Relaxed structures: amorphous Ta51Si35Hf14 oxide

A learned potential made each cell by melting and quenching, and DFT then relaxed it at 0 K.

A cell of the glass, with its volume free (Hf4O70Si11Ta16), relaxed in r2SCAN+rVV10:
101
Lattice="11.3112 0 0 0 11.3112 0 0 0 11.3112" pbc="T T T"
O 9.278 0.746 0.148
O 4.791 2.676 0.192
O 11.252 10.632 0.298
O 7.159 10.531 0.606
O 8.368 4.088 0.9
O 10.772 6.734 1.088
Ta 9.396 10.403 1.064
O 0.231 2.106 1.215
O 1.421 8.489 1.334
O 5.064 9.41 1.848
Ta 5.114 2.914 1.997
O 4.904 4.811 2.008
O 2.273 10.794 1.954
O 5.614 0.955 2.084
Si 0.123 7.765 2.117
Ta 3.256 8.888 2.098
O 3.73 7.117 2.444
O 10.3 8.934 2.413
Si 8.381 3.658 2.475
Ta 6.325 10.678 2.506
Si 10.861 1.687 2.616
O 10.659 0.041 2.693
O 6.876 3.074 2.713
O 9.478 2.475 2.756
O 8.275 10.663 2.76
Si 4.696 5.97 3.129
O 3.658 2.512 3.152
O 8.679 4.775 3.617
O 6.149 6.555 3.588
O 0.768 7.348 3.558
Ta 1.522 11.189 3.6
O 0.78 1.683 3.705
O 3.028 9.46 3.883
O 7.862 8.686 4.244
Hf 9.635 9.784 4.218
O 5.509 10.567 4.224
O 3.952 5.278 4.378
O 0.551 9.891 4.592
Si 3.452 2.083 4.722
O 2.896 0.537 4.767
Ta 6.625 7.654 5.126
O 4.599 7.817 5.061
O 9.584 0.016 5.425
O 4.899 2.022 5.389
Ta 0.767 8.004 5.433
O 10.246 8.205 5.377
Ta 4.429 9.644 5.517
O 9.455 2.75 5.572
O 2.547 3.094 5.564
Hf 8.59 4.501 5.566
O 7.286 1.206 5.68
O 1.379 6.1 5.798
O 6.794 3.782 5.899
Si 8.873 1.31 6.027
Hf 2.983 4.944 6.014
Si 6.226 2.308 6.224
O 7.619 6.433 6.228
O 6.142 9.118 6.293
O 2.427 8.865 6.368
O 9.984 5.46 6.777
O 4.015 10.446 7.243
O 0.452 7.679 7.402
O 4.255 5.389 7.487
O 8.912 1.363 7.648
Ta 0.241 5.861 7.689
O 5.916 2.122 7.813
O 1.683 4.452 7.831
Si 2.891 9.427 7.861
Ta 8.054 6.379 8.221
O 8.19 4.454 8.324
O 6.294 6.789 8.61
O 9.217 7.72 8.646
O 3.681 8.252 8.733
O 3.563 2.717 8.941
O 1.856 10.05 8.891
Si 2.352 3.787 9.207
O 10.805 0.631 9.334
Ta 4.804 5.664 9.277
O 7.797 10.893 9.431
Ta 8.957 1.105 9.483
O 11.095 5.786 9.456
Ta 5.302 2.231 9.617
O 5.934 4.257 9.813
O 3.081 5.029 9.943
O 1.191 3.035 10.015
O 9.736 2.956 10.034
O 5.399 0.421 10.147
O 7.324 2.246 10.09
O 5.795 9.211 10.073
O 0.385 8.384 10.202
Si 4.408 8.438 10.196
Ta 8.228 4.011 10.278
O 8.392 5.97 10.291
Si 6.543 10.584 10.4
Hf 10.064 7.253 10.563
O 1.984 0.464 10.723
O 4.688 6.947 10.711
Ta 0.464 1.455 10.76
Ta 1.425 9.764 10.787
O 3.326 9.157 11.217
O 9.164 8.926 11.307

A cell of the glass, with its volume free (Hf4O70Si11Ta16), relaxed in r2SCAN+rVV10:
101
Lattice="11.127 0 0 0 11.127 0 0 0 11.127" pbc="T T T"
O 3.377 1.363 0.105
O 6.254 9.536 0.065
O 0.627 9.88 0.175
Ta 2.404 10.868 0.386
Ta 10.164 2.991 0.479
O 5.142 3.257 0.613
O 9.723 8.06 0.593
O 0.779 3.911 0.672
Si 5.255 4.925 0.709
O 3.75 5.442 0.846
O 8.509 1.922 0.918
O 3.66 9.671 0.927
Si 10.527 9.364 1.149
O 9.526 10.598 1.054
O 9.182 4.471 1.192
O 1.482 6.786 1.357
Ta 2.015 4.856 1.699
Ta 5.564 9.886 1.774
O 1.731 0.408 2.043
O 6.133 5.445 2.058
O 4.852 0.443 2.177
O 10.624 1.991 2.245
Ta 8.708 0.691 2.332
O 2.883 3.345 2.425
O 7.24 10.556 2.385
O 0.102 8.982 2.528
Hf 8.333 5.507 2.625
O 5.341 8.243 2.67
Hf 4.351 2.164 2.915
Ta 0.521 7.117 2.911
O 9.824 6.665 2.982
O 0.981 5.208 3.233
Ta 0.479 0.836 3.481
O 5.946 3.037 3.563
O 3.541 5.976 3.646
Ta 5.329 6.531 3.598
O 10.059 11.002 3.603
O 8.051 1.608 3.903
O 8.341 4.186 4.005
O 7.338 6.91 4.024
O 1.667 7.751 4.296
Si 7.349 2.966 4.39
O 3.629 1.577 4.635
O 4.208 10.163 4.731
O 1.642 10.988 4.76
O 0.32 2.13 4.921
O 5.657 5.243 4.992
O 4.642 7.597 5.197
Si 3.141 0.172 5.265
O 6.682 9.17 5.252
Ta 2.687 6.664 5.444
Si 5.113 9.125 5.599
O 9.807 7.065 5.669
Ta 8.004 7.761 5.712
O 1.035 5.788 5.937
O 6.946 3.173 5.972
O 9.445 0.621 6.145
O 3.434 4.89 6.348
Ta 5.408 4.166 6.504
O 6.663 0.716 6.707
Ta 10.912 1.722 6.68
Si 10.879 6.423 6.701
O 2.72 7.973 6.75
O 3.224 0.189 6.922
O 8.678 9.196 6.853
O 7.255 6.793 7.026
O 4.343 2.702 7.24
O 4.857 9.477 7.151
O 9.643 2.918 7.35
Ta 8.227 10.934 7.358
O 1.315 2.87 7.495
O 0.425 0.273 7.735
O 10.197 5.344 7.669
O 0.375 7.523 7.714
Hf 5.12 0.601 7.885
Ta 2.718 3.927 7.952
O 5.438 5.211 8.022
Hf 2.948 9.452 8.158
Si 9.417 4.139 8.393
O 7.882 4.578 8.567
O 1.922 5.494 8.658
O 6.785 10.418 8.741
O 9.224 0.423 8.832
Ta 6.881 6.192 9
Si 1.227 6.94 9.009
O 5.91 7.869 9.208
O 2.337 8.028 9.396
O 10.163 9.168 9.425
O 4.406 10.172 9.404
O 5.389 1.672 9.537
O 1.92 10.751 9.536
O 8.508 7.02 9.621
Si 5.87 9.419 9.623
Ta 10.968 10.954 9.556
O 3.416 3.431 9.656
O 9.964 3.663 9.828
O 0.024 6.727 10.072
Si 9.867 7.728 10.132
Si 4.37 2.422 10.512
O 6.144 5.491 10.623
O 11.024 1.337 10.652

A cell of the glass, with its volume free (Hf5O72Si11Ta16), relaxed in r2SCAN+rVV10:
104
Lattice="11.3437 0 0 0 11.3437 0 0 0 11.3437" pbc="T T T"
O 9.023 0.737 0.05
Si 11.308 3.248 0.098
Hf 4.306 7.136 0.084
Si 10.135 8.543 0.24
O 3.565 3.665 0.587
O 0.863 1.984 0.749
O 5.847 2.538 0.854
O 0.072 7.837 0.908
O 2.935 8.245 0.86
O 6.937 10.897 0.901
O 3.374 1.118 0.964
O 1.288 10.414 1.042
O 6.967 4.796 1.122
O 9.317 9.548 1.171
O 10.406 3.88 1.286
Ta 7.733 6.423 1.312
O 4.565 5.895 1.611
Ta 8.64 11.337 1.658
Ta 5.112 4.119 1.772
Ta 1.45 8.711 1.96
O 9.405 6.101 2.179
Hf 2.411 2.463 2.347
O 1.299 4.038 2.611
O 7.735 1.459 2.678
Ta 11.055 5.081 2.725
O 6.86 6.977 2.834
O 10.043 0.104 2.978
O 4.122 3.197 3.086
O 1.094 6.621 3.059
O 0.206 9.305 3.328
O 2.776 8.547 3.36
O 6.391 4.25 3.57
O 1.929 1.392 3.93
Si 10.379 10.188 3.932
Ta 7.084 2.517 4.025
O 8.97 9.31 4.047
O 4.48 6.473 4.222
O 10.403 4.414 4.283
Ta 2.665 6.908 4.304
Ta 6.42 6.196 4.632
O 5.819 1.533 4.942
O 8.13 5.446 5.134
O 8.474 2.707 5.187
O 2.041 5.323 5.346
O 7.113 7.804 5.344
Si 8.069 9.111 5.381
O 10.711 10.711 5.415
Si 2.097 0.962 5.478
O 7.033 10.351 5.517
O 4.531 9.617 5.592
O 2.148 10.679 5.584
O 2.451 7.997 5.854
O 3.48 1.593 6.079
Ta 9.253 4.283 6.104
O 5.66 5.42 6.226
Si 3.022 9.483 6.178
Si 5.042 1.576 6.396
O 0.974 1.498 6.498
Si 5.765 10.124 6.502
O 10.827 5.232 6.694
O 9.025 9.198 6.694
Si 10.29 10.223 6.895
Ta 1.339 5.098 7.069
O 5.452 0.216 7.19
O 5.547 2.881 7.164
O 9.907 2.889 7.502
O 0.117 9.197 7.461
O 7.966 4.429 7.565
O 6.072 8.975 7.613
O 10.131 0.144 7.84
O 3.377 4.795 7.824
O 3.186 9.65 7.789
Ta 5.232 4.656 7.902
O 1.445 6.686 7.972
Hf 0.058 1.694 8.21
O 1.212 3.62 8.286
O 5.745 6.286 8.801
O 8.196 7.288 8.808
Ta 0.389 8.063 8.9
Hf 8.738 3.304 9.105
Ta 6.497 8.035 9.207
O 10.655 6.502 9.303
O 7.695 1.689 9.36
Si 3.267 9.41 9.371
O 0.669 0.469 9.709
O 4.886 3.567 9.656
O 7.427 9.78 9.703
Si 9.137 6.439 9.799
O 1.956 8.527 9.77
O 4.606 8.6 9.841
Hf 2.651 4.163 9.884
O 2.763 2.061 10.028
O 10.481 2.745 10.094
O 10.573 9.053 10.11
O 5.464 0.568 10.182
O 8.608 4.994 10.208
O 3.148 10.738 10.234
O 3.317 5.953 10.33
Ta 7.283 0.127 10.41
Ta 4.537 2.045 10.907
O 1.009 4.362 10.94
Ta 1.819 0.429 11.144
O 9.073 7.298 11.241
O 6.473 7.383 11.214

A cell of the glass, with its volume free (Hf4O70Si11Ta16), relaxed in r2SCAN+rVV10:
101
Lattice="11.4655 0 0 0 11.4655 0 0 0 11.4655" pbc="T T T"
O 6.24 8.142 0.044
Ta 9.885 10.403 0.011
O 6.173 10.923 0.188
O 9.613 5.75 0.273
Ta 2.063 1.977 0.389
O 5.27 3.17 0.476
Hf 8.307 7.48 0.497
O 8.903 0.415 0.685
Hf 1.95 10.515 0.718
O 7.136 5.819 0.876
O 8.455 9.517 1.071
O 11.337 10.49 1.057
O 3.099 0.659 1.241
Ta 5.333 6.486 1.304
O 10.078 3.574 1.407
O 0.525 1.683 1.522
O 2.912 3.306 1.601
O 3.799 7.664 1.623
Ta 7.346 11.16 1.623
Si 4.456 3.493 1.904
Hf 8.785 5.134 2.181
O 8.923 7.125 2.272
Si 11.073 2.669 2.354
O 4.776 5.034 2.351
O 2.349 9.695 2.496
O 7.167 1.191 2.798
O 6.231 7.372 2.816
O 7.459 3.82 2.859
Si 3.257 8.475 2.94
O 6.647 9.994 2.913
O 5.054 2.584 3.09
O 0.577 3.672 3.227
O 10.136 1.857 3.406
Si 6.637 2.6 3.481
Si 6.093 8.694 3.718
O 2.395 7.39 3.843
O 9.871 5.014 3.889
O 4.487 8.914 3.924
Ta 11.375 4.507 4.789
Si 10.212 1.653 5.005
O 6.604 2.823 5.117
O 6.912 8.632 5.105
O 2.071 4.818 5.244
O 11.324 0.553 5.406
O 8.739 1.288 5.519
Ta 1.905 6.82 5.533
O 0.089 6.241 5.587
O 10.656 3.063 5.749
O 1.939 2.158 6.13
O 1.227 8.403 6.287
Hf 2.979 3.745 6.719
O 4.976 4.664 6.689
O 5.433 10.264 6.743
O 8.132 10.609 6.776
Ta 1.089 0.644 6.877
Si 8.186 0.71 6.927
Ta 6.2 3.216 6.934
O 3.237 6.656 6.913
O 4.393 2.191 6.979
Ta 7.032 9.064 6.955
O 6.651 1.209 7.234
O 6.094 7.295 7.196
O 2.859 11.38 7.219
O 7.682 4.316 7.504
O 0.24 10.432 7.502
Ta 4.685 0.271 7.572
O 8.668 8.346 7.604
Si 0.642 8.914 7.705
O 1.441 4.041 7.908
O 9.113 1.287 8.1
Ta 4.769 6.424 8.079
O 0.251 1.494 8.315
O 11.038 7.901 8.4
O 1.953 8.808 8.678
O 3.649 4.818 8.816
Si 9.485 7.817 8.873
O 5.804 2.993 8.968
Si 7.784 5.067 8.965
O 6.621 9.353 8.967
O 8.711 6.399 9.124
Si 10.338 1.179 9.151
O 6.195 5.487 9.268
O 4.81 11.234 9.319
O 4.413 7.809 9.367
O 11.189 5.006 9.521
Ta 1.649 4.515 9.703
O 10.269 11.147 9.784
O 8.415 4.067 10.05
O 10.198 2.253 10.311
O 3.045 3.081 10.348
Ta 4.865 3.961 10.256
O 2.022 6.264 10.289
Ta 2.517 8.083 10.268
O 9.406 8.543 10.38
Ta 5.491 9.568 10.415
O 1.522 0.522 10.761
Ta 10.214 4.117 10.845
O 3.603 9.565 11.074
O 0.785 3.62 11.203
O 4.569 5.651 11.208
O 1.215 8.713 11.353

A cell of the glass, with its volume free (Hf5O72Si11Ta16), relaxed in r2SCAN+rVV10:
104
Lattice="11.7771 0 0 0 11.7771 0 0 0 11.7771" pbc="T T T"
O 1.435 1.058 0.051
O 9.29 9.311 0.33
O 0.059 6.615 0.443
O 0.229 9.799 0.406
Ta 3.301 0.848 0.511
O 10.54 0.382 0.664
O 4.127 5.875 0.774
O 6.672 9.413 0.968
Ta 0.882 8.163 1.099
O 1.101 4.383 1.185
O 3.214 2.697 1.254
O 4.943 0.267 1.437
Si 8.177 9.261 1.568
Ta 10.682 10.499 1.657
Si 1.916 3.307 2.011
O 8.912 10.473 2.417
O 2.724 0.19 2.476
Hf 4.585 5.136 2.515
O 11.211 8.701 2.543
O 4.124 9.435 2.482
O 0.942 2.16 2.596
O 8.127 7.979 2.561
O 1.841 8.065 2.76
O 0.097 11.436 2.8
O 6.348 5.922 2.954
Si 1.308 0.668 3.115
O 5.412 3.356 3.053
Ta 4.754 11.104 3.086
O 2.531 4.171 3.296
O 3.72 6.386 3.648
O 6.401 10.275 3.675
Ta 7.085 7.264 4.009
Hf 3.586 8.308 4.034
O 5.342 0.743 4.3
O 0.573 5.889 4.27
Hf 0.363 7.957 4.312
Si 1.689 4.806 4.582
O 5.491 7.935 4.646
O 1.426 0.774 4.736
Ta 5.582 2.572 4.684
O 0.673 9.888 4.923
O 3.785 10.4 4.871
O 3.573 2.252 5.04
O 7.382 2.508 5.124
O 7.962 8.859 5.23
Si 7.109 10.257 5.156
O 10.503 0.225 5.302
O 1.07 3.423 5.316
O 7.993 6.355 5.416
O 7.959 11.547 5.431
O 2.113 7.792 5.475
O 10.56 8.042 5.509
O 10.189 3 5.631
O 2.703 5.238 5.79
Hf 8.898 1.434 5.857
Ta 0.284 11.355 5.929
O 5.169 4.03 5.968
Ta 2.369 1.843 6.325
Si 11.563 3.14 6.369
O 5.986 10.183 6.361
Ta 9.07 7.584 6.474
Si 3.853 4.494 6.74
Ta 4.221 10.623 6.787
O 2.487 0.009 6.882
O 0.434 1.721 6.947
O 3.663 8.833 7.05
Ta 2.719 7.183 7.308
O 3.081 3.228 7.464
O 11.686 4.244 7.526
O 10.036 6.278 7.483
O 11.562 10.534 7.547
O 4.977 0.548 7.637
O 4.05 5.849 7.616
O 0.928 6.664 7.685
O 8.893 1.387 7.785
O 8.664 8.626 7.957
Si 11.415 5.732 8.104
O 4.185 10.433 8.948
Si 0.067 10.308 9.12
O 3.074 7.614 9.215
Si 8.6 0.958 9.305
O 1.597 9.84 9.281
Ta 5.369 0.3 9.498
O 8.766 11.134 9.526
O 6.999 1.247 9.576
O 11.337 5.667 9.708
O 10.936 9.134 9.705
O 11.734 0.022 9.766
Hf 8.972 9.259 9.86
O 5.218 5.545 10.015
O 9.635 1.719 10.284
Ta 3.107 9.438 10.284
O 2.283 5.282 10.521
O 7.328 8.305 10.453
O 4.215 1.277 10.607
O 6.069 10.661 10.579
Ta 3.93 6.415 10.752
O 0.027 3.206 10.884
O 4.776 8.374 11.014
Ta 11.389 1.327 11.058
Ta 0.597 5.013 11.195
Si 6.21 9.155 11.202
O 2.316 8.16 11.642
O 3.13 10.785 11.555

A cell of the glass, with its volume free (Hf4O70Si11Ta16), relaxed in r2SCAN+rVV10:
101
Lattice="11.3599 0 0 0 11.3599 0 0 0 11.3599" pbc="T T T"
Ta 9.614 0.845 0.033
O 1.46 2.526 0.068
O 9.41 7.124 0.329
O 6.831 6.665 0.402
O 3.46 0.533 0.632
Si 5.081 0.702 0.556
O 0.415 4.707 0.555
O 1.462 10.547 0.598
O 9.002 10.292 0.955
O 0.557 7.586 1.131
O 8.346 1.874 1.235
Hf 8.016 8.293 1.389
O 6.745 3.976 1.534
O 4.531 6.167 1.68
O 10.642 0.759 1.861
Ta 1.487 3.307 1.929
O 6.225 9.073 1.955
O 5.624 0.635 2.12
Ta 6.282 5.708 2.127
Si 7.862 3.014 2.218
Ta 2.187 11.031 2.212
O 3.637 9.841 2.393
O 2.071 1.633 2.499
O 2.74 4.488 2.484
O 8.974 4.08 2.741
O 9.622 8.607 2.75
O 0.411 9.849 2.665
Ta 9.895 10.613 2.653
O 7.603 6.869 2.766
Si 4.995 9.148 2.99
Ta 0.155 7.816 3.052
O 0.1 3.582 3.152
O 10.645 6.117 3.194
O 1.912 7.089 3.235
O 8.173 11.194 3.309
Ta 3.524 6.169 3.432
O 7.187 2.354 3.583
Si 10.25 4.593 3.551
O 4.543 7.787 3.713
Ta 6.546 0.599 3.796
O 5.597 5.208 3.869
O 5.481 10.134 4.223
O 1.806 11.02 4.199
O 3.874 3.069 4.724
O 0.4 8.595 4.809
O 10.359 10.805 4.819
Si 0.589 10.221 4.948
O 10.032 4.5 5.14
O 3.383 5.631 5.199
O 5.228 1.021 5.327
O 7.293 11.034 5.636
Hf 5.073 4.543 5.713
Ta 3.466 1.967 6.105
Ta 5.315 10.57 6.242
O 6.731 3.582 6.339
O 1.587 2.066 6.433
O 4.113 9.101 6.503
O 1.078 10.454 6.494
Ta 9.062 11.347 6.524
Si 10.607 4.791 6.601
O 0.618 5.656 6.654
O 3.647 0.118 6.88
O 8.374 1.677 6.954
O 10.72 0.765 7.136
O 5.354 5.808 7.228
O 4.167 3.157 7.326
Si 0.321 1.996 7.448
O 10.824 3.378 7.37
Ta 2.526 9.78 7.428
O 9.52 5.612 7.472
O 1.685 8.115 7.483
Si 7.377 2.786 7.555
O 8.672 10.271 7.897
O 5.99 10.419 7.953
Ta 1.397 6.399 8.243
O 6.263 1.951 8.458
O 8.114 3.734 8.658
Si 4.767 5.972 8.693
O 3.201 6.34 8.653
Si 8.885 5.13 8.887
O 0.814 1.985 9.01
O 1.231 4.676 9.149
O 2.377 10.413 9.156
O 7.877 6.278 9.34
O 3.352 1.665 9.473
Ta 4.844 2.691 9.475
O 5.469 7.196 9.506
O 4.886 4.588 9.581
Hf 7.131 10.45 9.574
O 0.365 7.185 9.653
O 10.108 5.012 9.977
O 8.341 0.5 10.068
Ta 0.227 3.483 10.238
Si 6.9 7.166 10.238
O 11.148 0.251 10.54
Hf 1.843 0.496 10.462
O 7.48 8.679 10.474
O 10.01 2.61 10.707
O 5.778 11.004 10.915
O 5.36 2.182 11.221
Ta 11.05 6.482 11.283
